Relaxed structures from a DFT study of Ti on Mo's site beside O on S's site in free-standing monolayer 2H-MoS2

They can include metastable forms and reference structures, such as a clean host or a free molecule. Learned potentials proposed many of the starting structures, and made any amorphous part.

A slab (Mo35OS71Ti, charge +2, net moment 2 μB), relaxed in HSE06:
108
Lattice="18.902 0 0 -9.451 16.3696 0 0 0 19" pbc="T T F"
S -0.001 1.855 7.845
S 3.149 1.825 8.015
S 6.303 1.826 8.046
S 12.597 1.826 8.046
S 15.752 1.825 8.015
S -1.596 4.577 7.975
S 1.595 4.577 7.975
S 4.739 4.552 8.031
S 14.162 4.552 8.031
S -3.162 7.282 8.029
S -0.001 7.299 8.009
S 3.16 7.282 8.029
S 6.305 7.275 8.046
S 12.595 7.275 8.046
S -4.726 10 8.048
S -1.576 10.009 8.034
S 1.574 10.009 8.034
S 4.724 10 8.048
S -6.274 12.711 8.046
S -3.141 12.728 8.045
S -0.001 12.736 8.043
S 3.139 12.728 8.045
S 6.272 12.711 8.046
S -4.688 15.453 8.034
S -1.565 15.464 8.047
S 1.563 15.464 8.047
S 4.686 15.453 8.034
S 9.45 1.827 8.052
S 7.88 4.549 8.052
S 11.02 4.549 8.052
S 9.45 7.277 8.057
S 7.881 10.002 8.056
S 11.019 10.002 8.056
S 9.45 12.756 8.067
S -7.856 15.452 8.077
S 7.854 15.452 8.077
Mo -1.523 2.763 9.484
Mo 1.521 2.763 9.484
Mo -0.001 5.455 9.532
Mo 6.312 0.006 9.595
Mo 9.45 0.007 9.6
Mo 12.589 0.006 9.595
Ti -0.001 0.138 9.607
Mo 4.706 2.734 9.58
Mo 7.873 2.732 9.601
Mo 11.027 2.732 9.601
Mo 14.194 2.734 9.58
Mo -3.149 5.452 9.566
Mo 3.148 5.452 9.566
Mo 6.299 5.459 9.596
Mo 9.45 5.459 9.605
Mo 12.601 5.459 9.596
Mo -1.577 8.184 9.574
Mo 1.575 8.184 9.574
Mo 4.725 8.179 9.593
Mo 7.871 8.184 9.605
Mo 11.03 8.184 9.605
Mo 14.176 8.179 9.593
Mo -3.144 10.908 9.593
Mo -0.001 10.912 9.588
Mo 3.142 10.908 9.593
Mo 6.3 10.903 9.602
Mo 9.45 10.928 9.608
Mo 12.6 10.903 9.602
Mo -7.819 13.621 9.603
Mo -4.713 13.641 9.595
Mo -1.571 13.642 9.596
Mo 1.57 13.642 9.596
Mo 4.711 13.641 9.595
Mo 7.818 13.621 9.603
Mo -6.257 16.356 9.577
Mo 6.255 16.356 9.577
O -0.001 1.827 10.504
S 3.072 1.834 11.087
S 6.282 1.828 11.141
S 12.618 1.828 11.141
S 15.829 1.834 11.087
S -1.544 4.52 11.085
S 1.542 4.52 11.085
S 4.709 4.548 11.132
S 14.192 4.548 11.132
S -3.141 7.262 11.128
S -0.001 7.258 11.108
S 3.139 7.262 11.128
S -4.717 9.994 11.145
S -1.57 9.992 11.136
S 1.568 9.992 11.136
S 4.715 9.994 11.145
S -3.14 12.726 11.146
S -0.001 12.728 11.144
S 3.139 12.726 11.146
S 9.45 12.76 11.143
S -7.855 15.475 11.106
S -4.701 15.464 11.145
S -1.569 15.462 11.148
S 1.568 15.462 11.148
S 4.699 15.464 11.145
S 7.853 15.475 11.106
S 9.45 1.826 11.152
S 7.871 4.549 11.151
S 11.029 4.549 11.151
S 6.293 7.271 11.151
S 9.45 7.276 11.154
S 12.608 7.271 11.151
S 7.876 10.002 11.155
S 11.024 10.002 11.155
S -6.266 12.715 11.155
S 6.265 12.715 11.155

A slab (Mo35OS71Ti, charge +2), relaxed in rev-vdW-DF2:
108
Lattice="19.0201 0 0 -9.5101 16.4719 0 0 0 19" pbc="T T F"
S 0.009 1.862 7.82
S 3.163 1.829 7.996
S 6.341 1.841 8.032
S 9.515 1.837 8.036
S 12.673 1.834 8.028
S 15.847 1.846 7.99
S -1.607 4.588 7.975
S 1.601 4.611 7.966
S 4.77 4.579 8.018
S 7.927 4.577 8.037
S 11.091 4.584 8.035
S 14.255 4.579 8.019
S -3.179 7.331 8.012
S 0.002 7.344 7.992
S 3.175 7.328 8.015
S 6.345 7.327 8.032
S 9.513 7.322 8.04
S 12.672 7.321 8.032
S -4.75 10.06 8.031
S -1.589 10.07 8.02
S 1.585 10.077 8.019
S 4.757 10.062 8.03
S 7.925 10.065 8.038
S 11.089 10.07 8.041
S -6.322 12.792 8.033
S -3.16 12.81 8.028
S 0.004 12.813 8.026
S 3.156 12.806 8.024
S 6.319 12.8 8.035
S 9.519 12.827 8.041
S -4.714 15.544 8.017
S 7.908 15.548 8.044
S -1.576 15.557 8.03
S 1.575 15.563 8.027
S 4.731 15.554 8.022
S -7.907 15.557 8.059
Mo -1.529 2.733 9.494
Mo 1.52 2.772 9.483
Mo -0.006 5.492 9.538
Mo 6.351 0.012 9.597
Mo 9.507 0.003 9.603
Mo 12.67 0.004 9.596
Mo 15.837 0.01 9.573
Ti -0.012 0.126 9.583
Mo 4.722 2.743 9.583
Mo 7.929 2.746 9.605
Mo 14.279 2.745 9.585
Mo 11.1 2.757 9.605
Mo -3.168 5.496 9.572
Mo 3.174 5.484 9.572
Mo 6.339 5.5 9.6
Mo 9.506 5.492 9.61
Mo 12.683 5.49 9.601
Mo -1.58 8.231 9.58
Mo 1.583 8.242 9.58
Mo 4.748 8.231 9.598
Mo 7.927 8.236 9.609
Mo 11.097 8.241 9.609
Mo 14.264 8.23 9.598
Mo -6.333 10.97 9.605
Mo -3.165 10.983 9.598
Mo -0.005 10.979 9.593
Mo 3.168 10.978 9.597
Mo 6.338 10.975 9.604
Mo 9.503 10.995 9.609
Mo -7.889 13.718 9.603
Mo -4.745 13.723 9.598
Mo -1.575 13.724 9.599
Mo 1.583 13.732 9.599
Mo 4.733 13.723 9.596
Mo 7.895 13.725 9.599
Mo -6.293 16.456 9.578
O 0.017 1.844 10.518
S 3.082 1.837 11.108
S 15.925 1.853 11.123
S -1.558 4.535 11.101
S 1.552 4.55 11.102
S 0.002 7.303 11.138
S -7.912 15.591 11.115
S 7.912 15.577 11.115
S 6.32 1.842 11.162
S 9.516 1.835 11.175
S 12.695 1.833 11.165
S 4.741 4.574 11.155
S 7.918 4.576 11.175
S 11.099 4.582 11.178
S 14.285 4.574 11.154
S -3.158 7.312 11.156
S 3.155 7.309 11.153
S 6.333 7.323 11.175
S 9.513 7.322 11.18
S 12.683 7.317 11.175
S -4.742 10.056 11.172
S -1.583 10.053 11.161
S 1.579 10.061 11.161
S 4.748 10.059 11.17
S 7.92 10.067 11.179
S 11.093 10.072 11.177
S -6.317 12.798 11.173
S -3.16 12.81 11.171
S 0.005 12.806 11.168
S 3.157 12.806 11.171
S 6.316 12.808 11.167
S 9.516 12.835 11.168
S -4.728 15.556 11.165
S -1.581 15.556 11.17
S 1.582 15.562 11.172
S 4.747 15.566 11.154

A slab (Mo35OS71Ti, charge +1, net moment 1 μB), relaxed in rev-vdW-DF2:
108
Lattice="19.0201 0 0 -9.5101 16.4719 0 0 0 19" pbc="T T F"
S 0.001 1.866 7.819
S 3.166 1.839 7.996
S 6.344 1.838 8.032
S 9.51 1.836 8.039
S 12.676 1.838 8.033
S 15.854 1.84 7.996
S -1.605 4.599 7.972
S 1.604 4.601 7.971
S 4.767 4.578 8.021
S 7.928 4.58 8.039
S 11.092 4.58 8.04
S 14.253 4.578 8.022
S -3.176 7.329 8.017
S 0 7.342 7.996
S 3.176 7.329 8.017
S 6.347 7.324 8.036
S 9.51 7.322 8.043
S 12.673 7.324 8.036
S -4.752 10.06 8.033
S -1.587 10.072 8.023
S 1.587 10.073 8.023
S 4.753 10.061 8.033
S 7.926 10.068 8.042
S 11.094 10.068 8.042
S -6.323 12.798 8.039
S -3.157 12.808 8.029
S 0 12.812 8.029
S 3.157 12.808 8.029
S 6.322 12.799 8.04
S 9.511 12.823 8.04
S -4.72 15.547 8.02
S 4.721 15.548 8.022
S -7.904 15.555 8.049
S -1.576 15.56 8.033
S 1.577 15.56 8.033
S 7.904 15.554 8.048
Mo -1.528 2.754 9.491
Mo 1.527 2.757 9.49
Mo 0 5.492 9.539
Mo 6.35 0.007 9.598
Mo 9.51 0.004 9.606
Mo 12.67 0.007 9.599
Ti -0.001 0.121 9.576
Mo 4.732 2.744 9.586
Mo 14.288 2.744 9.587
Mo 7.923 2.75 9.607
Mo 11.098 2.75 9.608
Mo -3.169 5.49 9.575
Mo 3.168 5.489 9.575
Mo 6.338 5.494 9.603
Mo 9.51 5.492 9.612
Mo 12.682 5.494 9.603
Mo -4.752 8.231 9.6
Mo -1.583 8.235 9.582
Mo 1.583 8.235 9.582
Mo 4.752 8.231 9.6
Mo 7.926 8.239 9.611
Mo 11.094 8.239 9.611
Mo -6.332 10.972 9.606
Mo -3.167 10.98 9.6
Mo 0 10.979 9.595
Mo 3.167 10.98 9.6
Mo 6.333 10.972 9.606
Mo 9.51 10.994 9.61
Mo -7.902 13.725 9.6
Mo -4.737 13.724 9.599
Mo -1.579 13.727 9.601
Mo 1.579 13.727 9.601
Mo 4.737 13.724 9.599
Mo 7.902 13.727 9.6
Mo -6.309 16.465 9.574
Mo 6.312 16.466 9.575
O 0.001 1.835 10.508
S 3.085 1.843 11.114
S 15.934 1.845 11.117
S -1.556 4.543 11.104
S 1.556 4.544 11.105
S 0 7.301 11.138
S -7.91 15.588 11.111
S 7.91 15.587 11.112
S 6.322 1.838 11.165
S 9.51 1.834 11.176
S 12.698 1.837 11.165
S 4.738 4.572 11.155
S 7.919 4.579 11.177
S 11.101 4.579 11.178
S 14.282 4.572 11.156
S -3.157 7.31 11.157
S 3.157 7.31 11.156
S 6.335 7.321 11.175
S 9.51 7.322 11.181
S 12.685 7.321 11.175
S -4.745 10.057 11.173
S -1.582 10.057 11.162
S 1.582 10.057 11.162
S 4.745 10.057 11.172
S 7.922 10.071 11.178
S 11.098 10.071 11.177
S -6.321 12.806 11.166
S -3.158 12.808 11.172
S 0 12.805 11.17
S 3.158 12.808 11.172
S 6.321 12.806 11.165
S 9.511 12.833 11.169
S -4.738 15.56 11.162
S -1.583 15.559 11.172
S 1.583 15.559 11.172
S 4.739 15.561 11.161

A slab (Mo80OS161Ti, charge +1, net moment 1 μB), relaxed in r2SCAN+rVV10:
243
Lattice="28.5506 0 0 -14.2753 24.7256 0 0 0 19" pbc="T T F"
S 0 1.871 7.815
S 3.169 1.84 7.999
S 6.351 1.837 8.043
S 22.2 1.837 8.044
S 25.381 1.84 8
S -1.607 4.609 7.971
S 1.607 4.609 7.97
S 4.773 4.583 8.028
S 23.778 4.583 8.029
S -3.183 7.34 8.025
S 3.183 7.34 8.025
S 6.353 7.331 8.049
S 22.197 7.331 8.05
S 0 7.355 8.002
S -1.591 10.087 8.036
S 1.59 10.087 8.036
S -12.666 23.803 8.049
S -9.476 23.797 8.032
S 9.476 23.797 8.033
S 12.666 23.803 8.049
S 9.523 1.835 8.062
S 12.691 1.836 8.07
S 15.86 1.836 8.071
S 19.028 1.836 8.062
S 7.938 4.582 8.056
S 11.107 4.583 8.068
S 14.275 4.582 8.072
S 17.444 4.583 8.068
S 20.612 4.582 8.056
S 9.522 7.328 8.065
S 12.691 7.328 8.072
S 15.86 7.328 8.072
S 19.029 7.328 8.065
S -4.765 10.078 8.05
S 4.765 10.078 8.05
S 7.935 10.075 8.063
S 11.106 10.074 8.07
S 14.275 10.073 8.073
S 17.445 10.074 8.07
S 20.615 10.075 8.063
S -6.347 12.821 8.062
S -3.174 12.826 8.054
S 0 12.828 8.051
S 3.174 12.826 8.054
S 6.347 12.821 8.062
S 9.519 12.819 8.068
S 12.69 12.819 8.071
S 15.861 12.819 8.071
S 19.032 12.819 8.068
S -7.929 15.564 8.065
S -4.757 15.567 8.063
S -1.586 15.571 8.061
S 1.586 15.571 8.061
S 4.758 15.567 8.063
S 7.929 15.564 8.065
S 11.104 15.565 8.067
S 14.275 15.564 8.067
S 17.447 15.564 8.067
S -9.508 18.304 8.06
S -6.338 18.31 8.063
S -3.168 18.315 8.064
S 0 18.316 8.065
S 3.168 18.315 8.064
S 6.338 18.31 8.063
S 9.508 18.304 8.06
S 12.689 18.312 8.061
S 15.862 18.312 8.061
S -11.08 21.043 8.052
S 11.08 21.043 8.052
S -7.91 21.052 8.052
S -4.747 21.06 8.062
S -1.583 21.064 8.067
S 1.583 21.064 8.067
S 4.747 21.06 8.062
S 7.91 21.052 8.053
S 14.275 21.071 8.052
S -6.325 23.809 8.054
S -3.164 23.812 8.065
S 0 23.812 8.069
S 3.164 23.812 8.065
S 6.325 23.809 8.055
Mo -1.527 2.765 9.475
Mo 1.526 2.766 9.475
Mo 0 5.497 9.527
Mo 6.357 0.007 9.599
Mo 9.523 0.003 9.617
Mo 12.691 0.003 9.625
Mo 15.859 0.003 9.625
Mo 19.028 0.003 9.617
Mo 22.193 0.007 9.599
Ti 0 0.123 9.561
Mo 4.732 2.747 9.579
Mo 7.926 2.749 9.61
Mo 20.624 2.749 9.61
Mo 23.818 2.747 9.579
Mo 11.102 2.752 9.624
Mo 14.275 2.751 9.628
Mo 17.449 2.752 9.624
Mo -3.17 5.495 9.566
Mo 3.171 5.495 9.566
Mo 6.342 5.498 9.601
Mo 9.516 5.496 9.62
Mo 12.689 5.497 9.628
Mo 15.861 5.497 9.628
Mo 19.034 5.496 9.62
Mo 22.208 5.498 9.601
Mo -4.757 8.241 9.599
Mo -1.586 8.244 9.577
Mo 1.586 8.244 9.577
Mo 4.757 8.241 9.599
Mo 7.931 8.242 9.616
Mo 11.103 8.243 9.626
Mo 14.275 8.243 9.63
Mo 17.448 8.243 9.626
Mo 20.62 8.242 9.616
Mo -6.345 10.988 9.615
Mo -3.173 10.989 9.603
Mo 0 10.988 9.596
Mo 3.173 10.989 9.603
Mo 6.345 10.988 9.615
Mo 9.517 10.988 9.624
Mo 12.69 10.989 9.628
Mo 15.861 10.989 9.628
Mo 19.034 10.988 9.624
Mo -7.93 13.734 9.622
Mo -4.758 13.734 9.616
Mo -1.586 13.735 9.612
Mo 1.586 13.736 9.612
Mo 4.758 13.734 9.616
Mo 7.93 13.734 9.622
Mo 11.103 13.736 9.625
Mo 14.275 13.736 9.626
Mo 17.447 13.736 9.625
Mo -9.514 16.479 9.621
Mo -6.342 16.481 9.62
Mo -3.171 16.483 9.619
Mo 0 16.483 9.619
Mo 3.171 16.483 9.619
Mo 6.342 16.481 9.62
Mo 9.514 16.479 9.621
Mo 12.69 16.484 9.621
Mo 15.861 16.484 9.621
Mo -11.095 19.221 9.612
Mo -7.924 19.228 9.616
Mo -4.755 19.23 9.62
Mo -1.585 19.231 9.622
Mo 1.584 19.231 9.622
Mo 4.754 19.229 9.62
Mo 7.924 19.228 9.616
Mo 11.095 19.221 9.612
Mo 14.275 19.245 9.612
Mo -12.662 21.975 9.595
Mo -9.498 21.976 9.6
Mo -6.334 21.977 9.613
Mo -3.169 21.98 9.621
Mo 0 21.98 9.624
Mo 3.169 21.98 9.622
Mo 6.334 21.977 9.613
Mo 9.498 21.976 9.601
Mo 12.662 21.975 9.595
Mo -11.071 24.715 9.566
Mo 11.072 24.715 9.566
O 0 1.835 10.487
S 3.081 1.845 11.089
S 25.47 1.846 11.089
S -1.553 4.546 11.08
S 1.553 4.546 11.08
S 4.736 4.575 11.136
S 23.814 4.575 11.136
S -3.159 7.315 11.137
S 0 7.307 11.115
S 3.159 7.315 11.137
S -1.583 10.063 11.148
S 1.583 10.063 11.148
S -12.679 23.845 11.093
S -9.503 23.816 11.145
S 9.503 23.816 11.145
S 12.679 23.844 11.093
S 6.319 1.839 11.15
S 9.509 1.835 11.173
S 12.687 1.835 11.181
S 15.864 1.835 11.182
S 19.042 1.835 11.173
S 22.231 1.839 11.151
S 7.919 4.58 11.166
S 11.099 4.582 11.181
S 14.275 4.581 11.185
S 17.451 4.582 11.181
S 20.631 4.58 11.167
S 6.335 7.323 11.162
S 9.512 7.326 11.178
S 12.687 7.328 11.185
S 15.863 7.328 11.185
S 19.039 7.326 11.178
S 22.215 7.323 11.163
S -4.753 10.067 11.162
S 4.753 10.067 11.162
S 7.926 10.071 11.175
S 11.102 10.074 11.183
S 14.275 10.074 11.185
S 17.449 10.074 11.183
S 20.624 10.071 11.175
S -6.342 12.817 11.174
S -3.169 12.814 11.167
S 0 12.812 11.163
S 3.169 12.814 11.167
S 6.342 12.817 11.174
S 9.515 12.819 11.18
S 12.689 12.822 11.183
S 15.862 12.822 11.183
S 19.035 12.819 11.18
S -7.928 15.565 11.178
S -4.756 15.564 11.175
S -1.585 15.563 11.173
S 1.585 15.563 11.173
S 4.756 15.564 11.175
S 7.928 15.565 11.178
S 11.103 15.569 11.178
S 14.275 15.57 11.179
S 17.447 15.569 11.178
S -9.51 18.312 11.173
S -6.341 18.313 11.175
S -3.17 18.313 11.177
S 0 18.312 11.177
S 3.17 18.313 11.177
S 6.341 18.313 11.175
S 9.51 18.312 11.173
S 12.689 18.322 11.17
S 15.862 18.322 11.17
S -11.085 21.06 11.154
S -7.921 21.063 11.167
S -4.755 21.062 11.175
S -1.586 21.063 11.179
S 1.586 21.063 11.179
S 4.755 21.062 11.175
S 7.921 21.063 11.168
S 11.085 21.06 11.154
S 14.275 21.089 11.151
S -6.342 23.814 11.165
S -3.171 23.813 11.178
S 0 23.811 11.182
S 3.171 23.813 11.178
S 6.342 23.814 11.166

A slab (Mo35OS71Ti), relaxed in rev-vdW-DF2:
108
Lattice="19.0201 0 0 -9.5101 16.4719 0 0 0 19" pbc="T T F"
S 0 1.865 7.821
S 3.171 1.837 7.997
S 6.342 1.836 8.035
S 9.51 1.837 8.042
S 12.679 1.836 8.035
S 15.85 1.837 7.997
S -1.601 4.592 7.982
S 1.601 4.592 7.982
S 4.764 4.58 8.024
S 7.928 4.579 8.041
S 11.092 4.579 8.041
S 14.256 4.58 8.024
S -3.175 7.327 8.02
S 0 7.342 8
S 3.175 7.327 8.02
S 6.344 7.324 8.039
S 9.51 7.324 8.045
S 12.676 7.324 8.039
S -4.752 10.062 8.036
S -1.585 10.07 8.026
S 1.585 10.071 8.026
S 4.752 10.062 8.036
S 7.927 10.07 8.044
S 11.093 10.07 8.044
S -6.318 12.797 8.039
S -3.157 12.806 8.031
S 0 12.812 8.032
S 3.157 12.806 8.031
S 6.317 12.797 8.038
S 9.51 12.831 8.045
S -4.721 15.549 8.023
S 4.721 15.549 8.024
S -1.575 15.558 8.033
S 1.575 15.558 8.033
S -7.903 15.55 8.051
S 7.903 15.551 8.051
Mo -1.526 2.739 9.496
Mo 1.526 2.739 9.495
Mo 0 5.495 9.544
Mo 3.199 0.001 9.574
Mo 6.353 0.002 9.599
Mo 9.51 0.003 9.606
Mo 12.667 0.002 9.599
Mo 15.822 0.001 9.575
Ti 0.001 0.122 9.571
Mo 4.733 2.749 9.587
Mo 7.921 2.75 9.608
Mo 11.099 2.75 9.608
Mo 14.287 2.748 9.587
Mo -3.167 5.489 9.578
Mo 3.167 5.489 9.578
Mo 6.338 5.492 9.604
Mo 9.51 5.493 9.612
Mo 12.682 5.492 9.604
Mo -4.751 8.232 9.602
Mo -1.583 8.234 9.585
Mo 1.583 8.234 9.585
Mo 4.751 8.232 9.602
Mo 7.925 8.24 9.611
Mo 11.096 8.24 9.611
Mo -6.333 10.974 9.607
Mo -3.164 10.978 9.601
Mo 0 10.979 9.597
Mo 3.164 10.978 9.601
Mo 6.333 10.974 9.607
Mo 9.51 10.998 9.611
Mo -7.892 13.725 9.6
Mo -4.736 13.724 9.6
Mo -1.58 13.726 9.602
Mo 1.58 13.726 9.602
Mo 4.736 13.724 9.6
Mo 7.891 13.725 9.6
O 0 1.838 10.516
S 3.092 1.842 11.119
S 15.928 1.842 11.12
S -1.555 4.537 11.104
S 1.555 4.536 11.104
S 0 7.303 11.142
S -7.911 15.586 11.106
S 7.911 15.586 11.106
S 6.32 1.835 11.163
S 9.51 1.834 11.174
S 12.7 1.835 11.163
S 4.737 4.574 11.157
S 7.92 4.578 11.177
S 11.1 4.578 11.177
S 14.283 4.574 11.158
S -3.157 7.309 11.158
S 3.157 7.309 11.158
S 6.334 7.32 11.174
S 9.51 7.324 11.179
S 12.686 7.32 11.174
S -4.745 10.059 11.173
S -1.58 10.056 11.164
S 1.58 10.056 11.163
S 4.745 10.059 11.173
S 7.924 10.073 11.177
S 11.096 10.073 11.177
S -6.316 12.806 11.168
S -3.159 12.807 11.172
S 0 12.807 11.17
S 3.159 12.807 11.172
S 6.316 12.805 11.168
S 9.51 12.841 11.166
S -4.739 15.563 11.159
S -1.581 15.558 11.173
S 1.581 15.557 11.173
S 4.739 15.563 11.159

A slab (Mo80OS161Ti), relaxed in r2SCAN+rVV10:
243
Lattice="28.5506 0 0 -14.2753 24.7256 0 0 0 19" pbc="T T F"
S 0 1.871 7.812
S 3.174 1.837 7.997
S 6.349 1.834 8.047
S 22.201 1.835 8.047
S 25.377 1.837 7.997
S -1.604 4.601 7.981
S 1.604 4.601 7.981
S 4.769 4.584 8.031
S 23.781 4.584 8.031
S -3.181 7.339 8.03
S 3.18 7.339 8.03
S 0 7.354 8.007
S -1.589 10.086 8.042
S 1.589 10.086 8.042
S -9.476 23.798 8.035
S 9.476 23.798 8.034
S 9.521 1.835 8.065
S 12.691 1.835 8.074
S 15.86 1.835 8.073
S 19.03 1.835 8.065
S 7.937 4.581 8.058
S 11.106 4.581 8.072
S 14.275 4.582 8.076
S 17.445 4.582 8.072
S 20.614 4.581 8.058
S 6.35 7.33 8.054
S 9.52 7.328 8.069
S 12.69 7.328 8.076
S 15.86 7.328 8.076
S 19.03 7.328 8.069
S 22.2 7.33 8.054
S -4.763 10.078 8.055
S 4.763 10.078 8.055
S 7.934 10.075 8.067
S 11.105 10.074 8.074
S 14.275 10.074 8.077
S 17.446 10.074 8.075
S 20.617 10.075 8.068
S -6.346 12.821 8.067
S -3.174 12.825 8.06
S 0 12.828 8.056
S 3.174 12.825 8.06
S 6.346 12.821 8.066
S 9.519 12.82 8.072
S 12.69 12.821 8.075
S 15.861 12.821 8.075
S 19.032 12.821 8.073
S -7.928 15.564 8.07
S -4.756 15.567 8.068
S -1.586 15.57 8.066
S 1.585 15.57 8.065
S 4.756 15.567 8.067
S 7.928 15.564 8.069
S 11.103 15.567 8.071
S 14.276 15.568 8.072
S 17.448 15.567 8.072
S -9.506 18.305 8.065
S -6.335 18.31 8.067
S -3.168 18.314 8.069
S 0 18.315 8.069
S 3.167 18.314 8.068
S 6.335 18.31 8.066
S 9.506 18.305 8.063
S 12.689 18.316 8.064
S 15.862 18.316 8.065
S -11.074 21.043 8.053
S 11.074 21.043 8.052
S -7.907 21.051 8.056
S -4.746 21.059 8.066
S -1.582 21.062 8.071
S 1.582 21.062 8.07
S 4.746 21.059 8.065
S 7.907 21.052 8.055
S 14.276 21.079 8.056
S -12.663 23.799 8.051
S -6.323 23.807 8.056
S -3.164 23.811 8.069
S 0 23.812 8.072
S 3.163 23.811 8.068
S 6.323 23.807 8.055
S 12.663 23.799 8.05
Ti 0 0.125 9.55
Mo -1.524 2.743 9.477
Mo 1.524 2.743 9.477
Mo 0 5.499 9.533
Mo 3.201 0.001 9.565
Mo 6.36 0.001 9.601
Mo 9.523 0.002 9.62
Mo 12.691 0.002 9.628
Mo 15.86 0.002 9.628
Mo 19.027 0.002 9.619
Mo 22.191 0.001 9.6
Mo 25.349 0.001 9.565
Mo 4.733 2.749 9.58
Mo 7.925 2.75 9.612
Mo 11.101 2.75 9.626
Mo 14.275 2.75 9.63
Mo 17.449 2.75 9.626
Mo 20.626 2.75 9.612
Mo 23.817 2.749 9.58
Mo -3.169 5.495 9.57
Mo 3.169 5.495 9.57
Mo 6.34 5.494 9.604
Mo 9.515 5.496 9.623
Mo 12.689 5.496 9.631
Mo 15.862 5.496 9.631
Mo 19.036 5.496 9.623
Mo 22.21 5.494 9.604
Mo -4.755 8.241 9.604
Mo -1.585 8.243 9.583
Mo 1.585 8.243 9.582
Mo 4.755 8.241 9.603
Mo 7.929 8.241 9.62
Mo 11.102 8.243 9.629
Mo 14.275 8.243 9.633
Mo 17.448 8.243 9.63
Mo 20.622 8.241 9.62
Mo -6.343 10.988 9.62
Mo -3.172 10.989 9.609
Mo 0 10.99 9.602
Mo 3.172 10.989 9.608
Mo 6.343 10.988 9.619
Mo 9.516 10.989 9.627
Mo 12.689 10.99 9.632
Mo 15.862 10.99 9.632
Mo 19.034 10.989 9.628
Mo -7.929 13.734 9.626
Mo -4.757 13.735 9.622
Mo -1.586 13.735 9.617
Mo 1.586 13.735 9.617
Mo 4.757 13.735 9.621
Mo 7.929 13.734 9.625
Mo 11.103 13.738 9.629
Mo 14.275 13.739 9.63
Mo 17.448 13.738 9.629
Mo -9.513 16.48 9.625
Mo -6.341 16.481 9.625
Mo -3.17 16.482 9.624
Mo 0 16.482 9.623
Mo 3.17 16.482 9.623
Mo 6.341 16.481 9.624
Mo 9.513 16.481 9.624
Mo 12.689 16.488 9.624
Mo 15.862 16.488 9.625
Mo -11.093 19.224 9.616
Mo -7.921 19.227 9.62
Mo -4.752 19.229 9.624
Mo -1.584 19.23 9.626
Mo 1.584 19.23 9.626
Mo 4.752 19.229 9.623
Mo 7.921 19.227 9.618
Mo 11.093 19.224 9.615
Mo 14.275 19.249 9.614
Mo -12.653 21.977 9.595
Mo -9.494 21.975 9.603
Mo -6.332 21.977 9.616
Mo -3.167 21.979 9.625
Mo 0 21.979 9.628
Mo 3.167 21.979 9.624
Mo 6.332 21.977 9.615
Mo 9.494 21.975 9.602
Mo 12.653 21.977 9.595
O 0 1.842 10.49
S 3.086 1.843 11.095
S 25.465 1.843 11.095
S -1.552 4.536 11.079
S 1.552 4.536 11.079
S 4.734 4.574 11.14
S 23.817 4.574 11.14
S -3.158 7.313 11.142
S 0 7.306 11.122
S 3.158 7.313 11.142
S 14.275 21.1 11.149
S -12.679 23.846 11.084
S -9.504 23.819 11.144
S 9.504 23.819 11.143
S 12.679 23.846 11.084
S 6.317 1.836 11.15
S 9.507 1.835 11.175
S 12.687 1.834 11.184
S 15.864 1.834 11.184
S 19.044 1.834 11.175
S 22.233 1.836 11.15
S 7.918 4.578 11.169
S 11.098 4.58 11.183
S 14.275 4.581 11.187
S 17.453 4.58 11.183
S 20.633 4.578 11.169
S 6.333 7.321 11.165
S 9.511 7.325 11.18
S 12.687 7.327 11.187
S 15.863 7.327 11.187
S 19.04 7.325 11.18
S 22.217 7.321 11.165
S -4.752 10.066 11.167
S -1.582 10.062 11.153
S 1.583 10.062 11.153
S 4.752 10.066 11.166
S 7.926 10.071 11.178
S 11.101 10.074 11.185
S 14.275 10.075 11.188
S 17.45 10.074 11.186
S 20.625 10.071 11.179
S -6.341 12.816 11.179
S -3.169 12.814 11.172
S 0 12.813 11.168
S 3.169 12.814 11.171
S 6.341 12.816 11.178
S 9.515 12.821 11.183
S 12.689 12.824 11.186
S 15.862 12.824 11.186
S 19.035 12.821 11.184
S -7.927 15.566 11.182
S -4.755 15.564 11.18
S -1.585 15.563 11.178
S 1.585 15.563 11.177
S 4.755 15.564 11.179
S 7.927 15.566 11.181
S 11.103 15.572 11.181
S 14.275 15.575 11.182
S 17.448 15.572 11.182
S -9.509 18.314 11.177
S -6.339 18.313 11.18
S -3.169 18.313 11.181
S 0 18.312 11.182
S 3.17 18.313 11.18
S 6.339 18.313 11.178
S 9.509 18.314 11.175
S 12.689 18.328 11.172
S 15.861 18.328 11.172
S -11.081 21.062 11.157
S -7.919 21.063 11.17
S -4.754 21.062 11.178
S -1.585 21.062 11.183
S 1.585 21.062 11.182
S 4.754 21.062 11.177
S 7.919 21.063 11.169
S 11.08 21.062 11.156
S -6.341 23.813 11.169
S -3.171 23.812 11.181
S 0 23.811 11.184
S 3.171 23.811 11.18
S 6.341 23.813 11.168
